Relaxed structures from a DFT study of these cases:
- isopropanol adsorbed on amorphous SiO2 with 4.1 OH per nm²
- the reaction iPrOH → OiPr* + H* (by O-H scission, opening one of the surface's Si-O bonds; iPrOH = isopropanol) on amorphous SiO2 with 4.1 OH per nm²
- the reaction OH* + iPrOH → OiPr* + H2O (iPrOH = isopropanol) on amorphous SiO2 with 4.1 OH per nm²

They can include metastable forms and reference structures, such as a clean host or a free molecule. Learned potentials proposed many of the starting structures, and made any amorphous part.

A slab (C3H20O61Si29), relaxed in r2SCAN+rVV10 with the first 34 atoms held:
113
Lattice="12.0481 0 0 -0.1842 12.0409 0 0 0 30" pbc="T T F"
H 6.495 8.504 6
H 1.397 2.37 6.221
H 5.891 4.253 6.189
H 11.44 11.547 6.236
O 0.269 11.59 6.618
O 0.771 2.226 6.933
O 8.161 3.645 7.092
H 10.634 4.226 7.212
Si 6.606 3.958 7.436
Si 6.571 8.685 7.449
Si 0.771 0.764 7.654
O 7.192 10.182 7.744
H 2.94 4.14 7.884
Si 9.444 3.98 8.027
O 5.941 2.668 8.148
O 7.549 7.546 8.092
O 5.076 8.57 8.086
O 2.237 0.405 8.21
O 6.488 5.182 8.481
O 9.145 0.083 8.704
O 11.695 0.874 8.784
O 9.067 5.368 8.81
O 3.884 10.753 8.875
O 9.703 2.679 8.951
Si 7.654 6.183 8.968
Si 7.948 10.878 9
Si 3.326 0.06 9.346
Si 10.2 1.178 9.301
Si 4.285 9.267 9.312
O 8.806 9.659 9.647
O 2.968 8.441 9.835
O 6.863 11.426 10.101
O 5.329 9.28 10.562
O 2.308 11.819 10.685
Si 3.013 4.289 9.33
O 3.005 5.885 9.462
O 4.472 1.163 9.661
Si 5.366 2.514 9.669
O 4.385 3.747 9.989
O 1.806 3.572 10.146
O 7.32 6.418 10.535
Si 2.847 7.019 10.57
O 6.53 2.617 10.81
O 10.356 1.102 10.902
Si 9.193 9.469 11.215
O 1.401 6.799 11.27
O 10.677 9.997 11.5
O 11.735 3.286 11.559
O 4.133 7.026 11.573
Si 1.305 3.312 11.668
O 8.999 7.957 11.714
Si 7.105 11.492 11.704
O 9.042 3.183 11.777
Si 10.455 2.374 11.909
Si 4.962 8.396 11.91
O 7.974 0.859 12.036
Si 7.611 2.432 12.009
Si 7.656 7.075 11.967
Si 2.007 0.279 12.14
O 8.172 10.357 12.106
O 1.949 1.912 12.218
O 0.328 11.784 12.376
O 6.407 7.99 12.492
O 1.723 4.584 12.613
Si 1.181 6.122 12.735
O 5.861 11.335 12.725
Si 11.426 10.567 12.811
O 3.974 9.254 12.852
O 7.945 6.037 13.164
O 11.722 6.136 13.335
O 2.757 11.614 13.265
O 10.721 1.828 13.401
O 0.226 9.313 13.367
O 7.127 2.751 13.519
O 1.971 7.176 13.703
O 10.359 11.217 13.879
Si 3.364 10.269 13.956
Si 10.284 0.692 14.448
Si 1.168 8.441 14.368
H 7.976 10.343 14.405
Si 5.944 11.277 14.377
H 3.131 2.319 14.668
Si 8.267 6.428 14.725
O 9.717 7.181 14.741
O 8.744 0.944 14.829
Si 11.204 6.568 14.841
O 7.123 10.256 14.848
Si 7.373 1.856 14.879
O 2.277 9.492 14.883
O 4.561 10.686 14.94
O 6.224 0.726 14.96
H 2.953 4.805 15.071
H 7.013 8.268 15.15
O 7.123 7.337 15.388
O 0.154 7.739 15.42
O 0.776 3.339 15.49
H 0.31 2.49 15.579
O 8.42 5.066 15.603
O 11.266 0.951 15.73
C 2.872 2.137 15.713
H 11.811 4.544 15.727
H 2.347 1.18 15.776
O 11.135 5.281 15.813
H 9.35 4.918 15.871
H 7.588 3.696 16.069
C 2.685 4.617 16.112
O 7.287 2.77 16.182
C 2.014 3.268 16.242
H 3.797 2.053 16.287
H 11.096 0.481 16.549
H 2.032 5.419 16.461
H 3.599 4.64 16.707
H 1.762 3.084 17.294

A slab (C3H20O61Si29), relaxed in r2SCAN+rVV10 with the first 34 atoms held:
113
Lattice="12.0481 0 0 -0.1842 12.0409 0 0 0 30" pbc="T T F"
H 6.495 8.504 6
H 1.397 2.37 6.221
H 5.891 4.253 6.189
H 11.44 11.547 6.236
O 0.269 11.59 6.618
O 0.771 2.226 6.933
O 8.161 3.645 7.092
H 10.634 4.226 7.212
Si 6.606 3.958 7.436
Si 6.571 8.685 7.449
Si 0.771 0.764 7.654
O 7.192 10.182 7.744
H 2.94 4.14 7.884
Si 9.444 3.98 8.027
O 5.941 2.668 8.148
O 7.549 7.546 8.092
O 5.076 8.57 8.086
O 2.237 0.405 8.21
O 6.488 5.182 8.481
O 9.145 0.083 8.704
O 11.695 0.874 8.784
O 9.067 5.368 8.81
O 3.884 10.753 8.875
O 9.703 2.679 8.951
Si 7.654 6.183 8.968
Si 7.948 10.878 9
Si 3.326 0.06 9.346
Si 10.2 1.178 9.301
Si 4.285 9.267 9.312
O 8.806 9.659 9.647
O 2.968 8.441 9.835
O 6.863 11.426 10.101
O 5.329 9.28 10.562
O 2.308 11.819 10.685
Si 3.035 4.306 9.324
O 3.047 5.902 9.443
O 4.468 1.166 9.66
Si 5.37 2.511 9.67
O 4.393 3.747 9.991
O 1.82 3.619 10.154
O 7.323 6.416 10.537
Si 2.863 7.016 10.567
O 6.526 2.611 10.814
O 10.352 1.097 10.9
Si 9.195 9.473 11.217
O 1.419 6.738 11.261
O 11.723 3.291 11.507
O 10.676 10.004 11.515
Si 1.286 3.312 11.646
O 4.136 7.03 11.582
O 9.007 7.957 11.708
Si 7.109 11.492 11.707
O 9.034 3.19 11.752
Si 10.445 2.38 11.893
Si 4.968 8.403 11.913
O 7.974 0.861 12.041
Si 7.611 2.433 12.012
Si 7.664 7.079 11.967
Si 2.003 0.276 12.14
O 8.171 10.355 12.101
O 1.93 1.919 12.216
O 0.329 11.784 12.378
O 6.413 7.993 12.489
O 1.665 4.546 12.679
Si 1.169 6.119 12.742
O 5.865 11.332 12.728
Si 11.41 10.587 12.833
O 3.978 9.262 12.851
O 7.955 6.049 13.17
O 11.711 6.138 13.345
O 2.764 11.627 13.266
O 10.733 1.872 13.386
O 0.21 9.326 13.388
O 7.144 2.765 13.523
O 1.96 7.184 13.692
O 10.351 11.257 13.885
Si 3.376 10.28 13.956
Si 1.166 8.456 14.372
Si 5.964 11.285 14.381
Si 10.348 0.741 14.484
H 1.119 3.371 14.57
H 8.037 10.446 14.573
Si 8.259 6.452 14.732
O 8.796 1.002 14.849
H 3.287 2.273 14.765
O 9.717 7.192 14.76
Si 7.407 1.873 14.887
Si 11.202 6.584 14.853
O 2.289 9.496 14.877
O 7.135 10.262 14.862
O 4.575 10.697 14.936
O 6.263 0.733 14.952
H 3.127 4.801 15.133
H 7.04 8.318 15.148
O 7.117 7.378 15.37
O 0.168 7.735 15.429
O 0.868 3.288 15.501
O 8.389 5.096 15.621
O 11.346 0.907 15.734
H 11.867 1.729 15.752
C 2.982 2.124 15.806
H 11.811 4.579 15.764
O 11.131 5.29 15.824
H 2.45 1.174 15.881
H 9.306 4.932 15.91
H 7.552 3.717 16.082
O 7.258 2.789 16.183
C 2.802 4.619 16.161
C 2.117 3.274 16.273
H 3.892 2.06 16.405
H 2.14 5.43 16.471
H 3.689 4.642 16.795
H 1.776 3.105 17.296

A slab (C3H20O61Si29), relaxed in r2SCAN+rVV10 with the first 34 atoms held:
113
Lattice="12.0481 0 0 -0.1842 12.0409 0 0 0 30" pbc="T T F"
H 6.495 8.504 6
H 1.397 2.37 6.221
H 5.891 4.253 6.189
H 11.44 11.547 6.236
O 0.269 11.59 6.618
O 0.771 2.226 6.933
O 8.161 3.645 7.092
H 10.634 4.226 7.212
Si 6.606 3.958 7.436
Si 6.571 8.685 7.449
Si 0.771 0.764 7.654
O 7.192 10.182 7.744
H 2.94 4.14 7.884
Si 9.444 3.98 8.027
O 5.941 2.668 8.148
O 7.549 7.546 8.092
O 5.076 8.57 8.086
O 2.237 0.405 8.21
O 6.488 5.182 8.481
O 9.145 0.083 8.704
O 11.695 0.874 8.784
O 9.067 5.368 8.81
O 3.884 10.753 8.875
O 9.703 2.679 8.951
Si 7.654 6.183 8.968
Si 7.948 10.878 9
Si 3.326 0.06 9.346
Si 10.2 1.178 9.301
Si 4.285 9.267 9.312
O 8.806 9.659 9.647
O 2.968 8.441 9.835
O 6.863 11.426 10.101
O 5.329 9.28 10.562
O 2.308 11.819 10.685
Si 3.021 4.295 9.327
O 3.018 5.89 9.456
O 4.469 1.165 9.661
Si 5.368 2.513 9.67
O 4.388 3.747 9.99
O 1.812 3.585 10.144
O 7.321 6.416 10.536
Si 2.852 7.019 10.568
O 6.529 2.617 10.809
O 10.354 1.098 10.902
Si 9.196 9.472 11.216
O 1.404 6.776 11.265
O 11.728 3.285 11.536
O 10.68 9.995 11.511
O 4.132 7.028 11.577
Si 1.295 3.309 11.654
O 9.002 7.957 11.71
Si 7.108 11.491 11.706
O 9.04 3.185 11.767
Si 10.451 2.371 11.909
Si 4.963 8.399 11.91
O 7.969 0.861 12.039
Si 7.611 2.434 12.009
Si 7.658 7.079 11.966
Si 2.004 0.273 12.141
O 8.173 10.356 12.101
O 1.938 1.912 12.219
O 0.333 11.772 12.385
O 6.407 7.991 12.49
O 1.702 4.566 12.634
Si 1.179 6.118 12.734
O 5.864 11.327 12.727
O 3.972 9.258 12.849
Si 11.411 10.574 12.831
O 7.948 6.048 13.17
O 11.724 6.117 13.349
O 2.766 11.624 13.27
O 10.729 1.849 13.402
O 0.203 9.311 13.395
O 7.13 2.765 13.517
O 1.967 7.177 13.698
O 10.343 11.236 13.879
Si 3.371 10.274 13.956
Si 1.167 8.444 14.375
Si 5.957 11.283 14.379
Si 10.326 0.714 14.486
H 1.695 2.781 14.64
H 8.032 10.448 14.561
Si 8.258 6.455 14.729
O 8.77 0.986 14.831
O 9.727 7.172 14.753
O 6.237 0.736 14.947
Si 7.391 1.868 14.877
Si 11.211 6.563 14.851
O 2.284 9.492 14.879
O 7.134 10.269 14.866
O 4.572 10.688 14.937
H 7.049 8.331 15.137
H 3.786 3.993 15.269
O 7.13 7.394 15.369
O 0.175 7.713 15.434
H 2.375 5.034 15.477
O 8.37 5.101 15.626
H 3.535 1.435 15.692
C 1.977 2.913 15.685
O 11.295 0.818 15.764
C 2.865 4.128 15.839
O 11.111 5.278 15.832
H 11.793 4.578 15.924
H 9.288 4.93 15.908
H 11.68 1.678 16.007
H 1.933 0.792 16.1
H 7.541 3.717 16.067
C 2.603 1.645 16.22
O 7.26 2.785 16.176
O 0.686 3.153 16.346
H 3.141 4.276 16.886
H 2.848 1.754 17.281
H 0.855 3.209 17.295

A slab (C3H20O61Si29), relaxed in r2SCAN+rVV10 with the first 34 atoms held:
113
Lattice="12.0481 0 0 -0.1842 12.0409 0 0 0 30" pbc="T T F"
H 6.495 8.504 6
H 1.397 2.37 6.221
H 5.891 4.253 6.189
H 11.44 11.547 6.236
O 0.269 11.59 6.618
O 0.771 2.226 6.933
O 8.161 3.645 7.092
H 10.634 4.226 7.212
Si 6.606 3.958 7.436
Si 6.571 8.685 7.449
Si 0.771 0.764 7.654
O 7.192 10.182 7.744
H 2.94 4.14 7.884
Si 9.444 3.98 8.027
O 5.941 2.668 8.148
O 7.549 7.546 8.092
O 5.076 8.57 8.086
O 2.237 0.405 8.21
O 6.488 5.182 8.481
O 9.145 0.083 8.704
O 11.695 0.874 8.784
O 9.067 5.368 8.81
O 3.884 10.753 8.875
O 9.703 2.679 8.951
Si 7.654 6.183 8.968
Si 7.948 10.878 9
Si 3.326 0.06 9.346
Si 10.2 1.178 9.301
Si 4.285 9.267 9.312
O 8.806 9.659 9.647
O 2.968 8.441 9.835
O 6.863 11.426 10.101
O 5.329 9.28 10.562
O 2.308 11.819 10.685
Si 3.025 4.292 9.327
O 3.01 5.887 9.461
O 4.469 1.166 9.662
Si 5.371 2.512 9.671
O 4.392 3.748 9.991
O 1.818 3.57 10.141
O 7.32 6.414 10.535
Si 2.852 7.019 10.571
O 6.537 2.617 10.806
O 10.357 1.095 10.903
Si 9.196 9.466 11.214
O 1.406 6.781 11.27
O 11.731 3.279 11.543
O 10.683 9.987 11.499
Si 1.299 3.307 11.649
O 4.135 7.026 11.574
O 9.002 7.951 11.707
Si 7.109 11.486 11.706
O 9.048 3.173 11.79
Si 10.457 2.359 11.918
Si 4.965 8.397 11.91
O 7.973 0.856 12.035
Si 7.611 2.428 12.013
Si 7.658 7.075 11.966
Si 2.003 0.268 12.142
O 8.175 10.351 12.1
O 1.928 1.911 12.24
O 0.329 11.772 12.38
O 6.409 7.991 12.488
O 1.694 4.566 12.629
Si 1.173 6.12 12.737
O 5.866 11.326 12.729
O 3.972 9.253 12.849
Si 11.415 10.563 12.819
O 7.944 6.041 13.167
O 11.711 6.13 13.335
O 2.762 11.613 13.265
O 10.767 1.835 13.413
O 0.219 9.309 13.376
O 7.118 2.756 13.515
O 1.963 7.167 13.709
O 10.337 11.219 13.86
Si 3.371 10.266 13.958
Si 1.165 8.442 14.375
Si 5.957 11.276 14.382
Si 10.322 0.687 14.483
H 0.55 2.817 14.525
H 8.026 10.42 14.546
Si 8.251 6.45 14.728
O 9.709 7.189 14.745
O 8.77 0.984 14.806
H 2.635 3.493 14.784
Si 11.193 6.577 14.839
Si 7.388 1.863 14.877
O 2.283 9.487 14.88
O 7.131 10.256 14.863
O 4.571 10.683 14.936
O 6.243 0.726 14.956
H 7.034 8.316 15.148
H 2.315 1.07 15.347
O 0.685 3.187 15.407
O 7.111 7.375 15.366
O 0.153 7.729 15.423
O 8.382 5.094 15.619
C 2.124 3.193 15.703
H 11.763 4.543 15.689
O 11.277 0.764 15.774
O 11.116 5.279 15.804
H 9.302 4.936 15.904
H 11.694 1.61 15.993
C 2.561 1.805 16.116
H 7.558 3.709 16.071
O 7.273 2.778 16.176
H 3.642 1.78 16.267
H 2.046 5.228 16.43
C 2.337 4.234 16.775
H 2.072 1.508 17.046
H 3.39 4.266 17.054
H 1.754 3.989 17.666

A slab (C3H20O61Si29), relaxed in r2SCAN+rVV10 with the first 34 atoms held:
113
Lattice="12.0481 0 0 -0.1842 12.0409 0 0 0 30" pbc="T T F"
H 6.495 8.504 6
H 1.397 2.37 6.221
H 5.891 4.253 6.189
H 11.44 11.547 6.236
O 0.269 11.59 6.618
O 0.771 2.226 6.933
O 8.161 3.645 7.092
H 10.634 4.226 7.212
Si 6.606 3.958 7.436
Si 6.571 8.685 7.449
Si 0.771 0.764 7.654
O 7.192 10.182 7.744
H 2.94 4.14 7.884
Si 9.444 3.98 8.027
O 5.941 2.668 8.148
O 7.549 7.546 8.092
O 5.076 8.57 8.086
O 2.237 0.405 8.21
O 6.488 5.182 8.481
O 9.145 0.083 8.704
O 11.695 0.874 8.784
O 9.067 5.368 8.81
O 3.884 10.753 8.875
O 9.703 2.679 8.951
Si 7.654 6.183 8.968
Si 7.948 10.878 9
Si 3.326 0.06 9.346
Si 10.2 1.178 9.301
Si 4.285 9.267 9.312
O 8.806 9.659 9.647
O 2.968 8.441 9.835
O 6.863 11.426 10.101
O 5.329 9.28 10.562
O 2.308 11.819 10.685
Si 3.017 4.293 9.329
O 3.016 5.889 9.459
O 4.471 1.164 9.661
Si 5.366 2.514 9.669
O 4.385 3.746 9.99
O 1.808 3.584 10.147
O 7.321 6.419 10.535
Si 2.852 7.019 10.57
O 6.53 2.616 10.809
O 10.354 1.099 10.902
Si 9.193 9.469 11.215
O 1.406 6.787 11.268
O 11.73 3.285 11.547
O 10.679 9.996 11.498
O 4.134 7.028 11.576
Si 1.298 3.314 11.662
O 8.999 7.957 11.714
Si 7.106 11.491 11.705
O 9.04 3.182 11.777
Si 10.453 2.372 11.908
Si 4.962 8.399 11.911
O 7.972 0.859 12.038
Si 7.609 2.431 12.009
Si 7.657 7.075 11.969
Si 2.006 0.279 12.14
O 8.174 10.357 12.105
O 1.941 1.914 12.217
O 0.329 11.782 12.376
O 6.407 7.991 12.494
O 1.707 4.576 12.628
Si 1.179 6.122 12.737
O 5.862 11.331 12.726
O 3.971 9.26 12.849
Si 11.425 10.568 12.81
O 7.948 6.037 13.163
O 11.721 6.141 13.337
O 2.759 11.624 13.27
O 10.728 1.829 13.399
O 0.225 9.314 13.366
O 7.125 2.753 13.519
O 1.972 7.178 13.701
O 10.357 11.22 13.875
Si 3.365 10.274 13.956
Si 10.287 0.696 14.449
Si 1.168 8.444 14.368
H 7.987 10.355 14.429
Si 5.948 11.276 14.378
H 2.44 2.963 14.584
Si 8.271 6.421 14.726
O 9.721 7.172 14.748
O 8.746 0.952 14.827
Si 11.211 6.568 14.848
Si 7.373 1.858 14.879
O 2.277 9.496 14.88
O 7.126 10.256 14.852
O 4.564 10.684 14.939
O 6.224 0.726 14.957
H 7.018 8.26 15.156
O 7.126 7.327 15.389
O 0.157 7.743 15.421
O 8.424 5.055 15.598
H 2.564 5.243 15.554
O 11.268 0.944 15.73
H 0.352 2.459 15.735
C 2.237 3.11 15.65
O 0.813 3.309 15.813
H 11.86 4.587 15.821
O 11.146 5.282 15.819
H 9.351 4.905 15.875
H 3.995 4.299 15.973
H 2.149 0.992 16.072
H 7.584 3.695 16.075
C 2.917 4.376 16.117
O 7.277 2.77 16.182
H 3.751 1.706 16.261
C 2.684 1.881 16.415
H 11.084 0.5 16.56
H 2.719 4.546 17.177
H 2.503 2.007 17.485

A slab (C3H20O61Si29), relaxed in r2SCAN+rVV10 with the first 34 atoms held:
113
Lattice="12.0481 0 0 -0.1842 12.0409 0 0 0 30" pbc="T T F"
H 6.495 8.504 6
H 1.397 2.37 6.221
H 5.891 4.253 6.189
H 11.44 11.547 6.236
O 0.269 11.59 6.618
O 0.771 2.226 6.933
O 8.161 3.645 7.092
H 10.634 4.226 7.212
Si 6.606 3.958 7.436
Si 6.571 8.685 7.449
Si 0.771 0.764 7.654
O 7.192 10.182 7.744
H 2.94 4.14 7.884
Si 9.444 3.98 8.027
O 5.941 2.668 8.148
O 7.549 7.546 8.092
O 5.076 8.57 8.086
O 2.237 0.405 8.21
O 6.488 5.182 8.481
O 9.145 0.083 8.704
O 11.695 0.874 8.784
O 9.067 5.368 8.81
O 3.884 10.753 8.875
O 9.703 2.679 8.951
Si 7.654 6.183 8.968
Si 7.948 10.878 9
Si 3.326 0.06 9.346
Si 10.2 1.178 9.301
Si 4.285 9.267 9.312
O 8.806 9.659 9.647
O 2.968 8.441 9.835
O 6.863 11.426 10.101
O 5.329 9.28 10.562
O 2.308 11.819 10.685
Si 3.016 4.291 9.329
O 3.003 5.887 9.46
O 4.47 1.165 9.66
Si 5.365 2.514 9.668
O 4.388 3.749 9.988
O 1.811 3.574 10.145
O 7.322 6.42 10.535
Si 2.848 7.019 10.57
O 6.533 2.615 10.802
O 10.352 1.098 10.903
Si 9.196 9.471 11.216
O 1.402 6.792 11.273
O 11.733 3.282 11.544
O 10.677 10.003 11.511
O 4.134 7.024 11.572
Si 1.302 3.308 11.662
O 9.001 7.959 11.717
Si 7.106 11.49 11.703
O 9.041 3.181 11.77
Si 10.454 2.371 11.91
Si 4.96 8.396 11.909
O 7.963 0.859 12.049
Si 7.61 2.434 12.004
Si 7.656 7.078 11.967
Si 2.011 0.277 12.145
O 8.175 10.358 12.104
O 1.946 1.912 12.222
O 0.336 11.779 12.39
O 6.406 7.992 12.492
O 1.708 4.576 12.622
Si 1.183 6.12 12.739
O 5.858 11.312 12.715
O 3.963 9.251 12.846
Si 11.412 10.582 12.829
O 7.946 6.037 13.162
O 2.774 11.62 13.266
O 10.727 1.847 13.404
O 11.725 6.12 13.357
O 0.197 9.319 13.397
O 7.119 2.767 13.509
O 1.963 7.183 13.704
O 10.342 11.245 13.884
Si 3.371 10.27 13.956
Si 1.166 8.45 14.375
H 8.01 10.37 14.416
Si 5.957 11.261 14.365
Si 10.302 0.727 14.48
H 3.521 2.711 14.726
Si 8.252 6.416 14.727
O 9.715 7.143 14.763
O 7.151 10.262 14.841
O 6.227 0.717 14.928
O 8.757 1.013 14.851
Si 7.359 1.867 14.864
Si 11.212 6.574 14.853
O 2.276 9.501 14.881
O 4.581 10.661 14.934
H 1.155 3.187 15.235
H 7.034 8.281 15.153
H 2.159 4.658 15.43
O 7.128 7.346 15.384
O 0.161 7.735 15.434
O 8.372 5.042 15.594
O 11.283 0.962 15.745
H 2.198 0.898 15.805
C 3.207 2.813 15.777
C 1.946 3.661 15.824
H 9.274 4.876 15.916
O 11.134 5.29 15.851
H 11.91 4.738 15.998
H 7.468 3.703 16.075
O 7.152 2.779 16.164
H 3.886 0.837 16.335
C 2.972 1.431 16.365
H 11.263 0.354 16.485
H 5.034 3.064 16.462
O 4.191 3.534 16.507
H 1.621 3.755 16.866
H 2.65 1.52 17.405

A slab (C3H18O60Si29), relaxed in r2SCAN+rVV10 with the first 34 atoms held:
110
Lattice="12.0481 0 0 -0.1842 12.0409 0 0 0 30" pbc="T T F"
H 6.495 8.504 6
H 1.397 2.37 6.221
H 5.891 4.253 6.189
H 11.44 11.547 6.235
O 0.269 11.591 6.618
O 0.771 2.226 6.933
O 8.161 3.645 7.092
H 10.633 4.226 7.212
Si 6.606 3.958 7.436
Si 6.571 8.685 7.449
Si 0.771 0.764 7.654
O 7.192 10.182 7.744
H 2.94 4.14 7.884
Si 9.444 3.98 8.027
O 5.941 2.668 8.148
O 7.549 7.546 8.092
O 5.076 8.57 8.086
O 2.237 0.405 8.21
O 6.488 5.182 8.481
O 9.145 0.083 8.704
O 11.695 0.874 8.784
O 9.067 5.368 8.81
O 3.884 10.753 8.875
O 9.703 2.679 8.951
Si 7.654 6.183 8.968
Si 7.948 10.878 9.001
Si 3.326 0.06 9.346
Si 10.2 1.178 9.301
Si 4.285 9.267 9.312
O 8.806 9.659 9.647
O 2.968 8.441 9.835
O 6.863 11.426 10.101
O 5.329 9.28 10.562
O 2.308 11.819 10.685
Si 3.01 4.296 9.331
O 3.006 5.891 9.46
O 4.472 1.164 9.662
Si 5.364 2.517 9.67
O 4.382 3.748 9.987
O 1.805 3.588 10.158
O 7.313 6.429 10.53
Si 2.849 7.02 10.575
O 6.522 2.626 10.821
O 10.332 1.082 10.903
Si 9.202 9.47 11.212
O 1.411 6.788 11.285
O 10.69 9.994 11.486
O 11.731 3.25 11.557
O 4.141 7.026 11.571
Si 1.299 3.311 11.676
O 8.997 7.961 11.713
Si 7.105 11.481 11.702
O 9.042 3.169 11.775
Si 10.449 2.346 11.92
Si 4.961 8.399 11.91
Si 7.606 2.441 12.017
Si 7.653 7.081 11.963
Si 2.012 0.284 12.139
O 7.929 0.86 12.077
O 8.196 10.372 12.104
O 1.96 1.917 12.224
O 0.33 11.798 12.37
O 6.409 8.002 12.495
O 1.683 4.573 12.645
O 5.855 11.273 12.707
Si 1.168 6.124 12.754
O 3.96 9.25 12.848
Si 11.439 10.567 12.795
O 7.933 6.023 13.138
O 11.705 6.173 13.337
O 0.263 9.323 13.332
O 2.756 11.619 13.273
O 10.702 1.799 13.41
O 7.157 2.783 13.544
O 1.97 7.17 13.722
O 10.385 11.205 13.878
Si 3.358 10.265 13.955
Si 1.167 8.446 14.365
H 7.989 10.322 14.43
Si 5.946 11.243 14.354
Si 10.308 0.668 14.49
Si 8.263 6.381 14.709
O 9.691 7.168 14.726
Si 7.39 1.824 14.849
O 6.225 0.714 14.886
O 8.763 0.948 14.872
Si 11.193 6.592 14.856
O 2.273 9.499 14.89
O 7.129 10.249 14.862
O 4.564 10.672 14.936
H 7.003 8.205 15.172
O 7.107 7.269 15.39
O 0.128 7.784 15.411
O 8.531 5.032 15.546
H 7.887 4.314 15.708
H -0.007 0.542 15.924
O 11.136 0.85 15.865
O 11.291 5.335 15.859
H 10.446 4.872 15.964
O 7.267 2.816 16.119
H 7.542 0.365 17.422
H 9.531 2.033 17.417
C 7.43 2.523 17.544
H 5.889 1.001 17.565
H 9.198 3.751 17.726
C 6.922 1.138 17.884
C 8.877 2.732 17.94
H 6.799 3.272 18.03
H 6.972 0.999 18.965
H 8.986 2.563 19.013

A slab (C3H18O60Si29), relaxed in r2SCAN+rVV10 with the first 34 atoms held:
110
Lattice="12.0481 0 0 -0.1842 12.0409 0 0 0 30" pbc="T T F"
H 6.495 8.504 6
H 1.397 2.37 6.221
H 5.891 4.253 6.189
H 11.44 11.547 6.236
O 0.269 11.59 6.618
O 0.771 2.226 6.933
O 8.161 3.645 7.092
H 10.634 4.226 7.212
Si 6.606 3.958 7.436
Si 6.571 8.685 7.449
Si 0.771 0.764 7.654
O 7.192 10.182 7.744
H 2.94 4.14 7.884
Si 9.444 3.98 8.027
O 5.941 2.668 8.148
O 7.549 7.546 8.092
O 5.076 8.57 8.086
O 2.237 0.405 8.21
O 6.488 5.182 8.481
O 9.145 0.083 8.704
O 11.695 0.874 8.784
O 9.067 5.368 8.81
O 3.884 10.753 8.875
O 9.703 2.679 8.951
Si 7.654 6.183 8.968
Si 7.948 10.878 9.001
Si 3.326 0.06 9.347
Si 10.2 1.178 9.301
Si 4.285 9.267 9.312
O 8.806 9.659 9.647
O 2.968 8.441 9.835
O 6.863 11.426 10.101
O 5.329 9.28 10.562
O 2.308 11.819 10.685
Si 3.011 4.297 9.331
O 3.007 5.892 9.461
O 4.472 1.164 9.663
Si 5.362 2.517 9.668
O 4.382 3.749 9.988
O 1.806 3.589 10.158
O 7.316 6.427 10.531
Si 2.849 7.02 10.576
O 6.528 2.625 10.809
O 10.339 1.087 10.903
Si 9.2 9.47 11.213
O 1.41 6.786 11.287
O 10.686 9.999 11.489
O 11.734 3.258 11.558
O 4.139 7.027 11.573
Si 1.302 3.313 11.676
O 8.999 7.96 11.713
Si 7.107 11.485 11.704
O 9.046 3.173 11.777
Si 10.454 2.351 11.92
Si 4.964 8.397 11.91
Si 7.61 2.439 12.002
Si 7.656 7.078 11.965
Si 2.013 0.285 12.14
O 7.944 0.862 12.06
O 8.189 10.367 12.105
O 1.96 1.917 12.224
O 0.333 11.797 12.372
O 6.411 7.999 12.494
O 1.69 4.574 12.646
O 5.863 11.3 12.721
Si 1.172 6.123 12.758
O 3.968 9.255 12.849
Si 11.439 10.569 12.798
O 7.938 6.024 13.144
O 11.712 6.166 13.349
O 0.26 9.322 13.333
O 2.76 11.622 13.272
O 10.71 1.803 13.409
O 7.136 2.771 13.522
O 1.974 7.174 13.722
O 10.388 11.21 13.883
Si 3.363 10.268 13.954
Si 1.169 8.448 14.365
Si 5.951 11.247 14.369
Si 10.309 0.675 14.489
H 7.996 10.328 14.453
Si 8.269 6.387 14.714
O 9.697 7.174 14.726
Si 7.387 1.828 14.832
O 6.234 0.709 14.934
O 8.76 0.954 14.856
Si 11.197 6.593 14.865
O 2.275 9.504 14.887
O 7.128 10.241 14.865
O 4.565 10.674 14.939
H 7.008 8.213 15.171
O 7.113 7.277 15.391
O 0.135 7.785 15.415
O 8.541 5.045 15.559
H 7.902 4.325 15.739
H 12.031 0.56 15.937
O 11.125 0.863 15.871
O 11.285 5.342 15.876
H 10.43 4.899 15.995
O 7.28 2.83 16.096
H 9.549 2.292 17.409
H 7.272 1.284 17.477
C 7.389 2.374 17.481
H 5.291 2.728 17.821
C 8.759 2.745 18.009
H 8.883 3.83 18.004
C 6.253 3.01 18.248
H 6.344 4.097 18.216
H 8.867 2.394 19.036
H 6.28 2.691 19.291
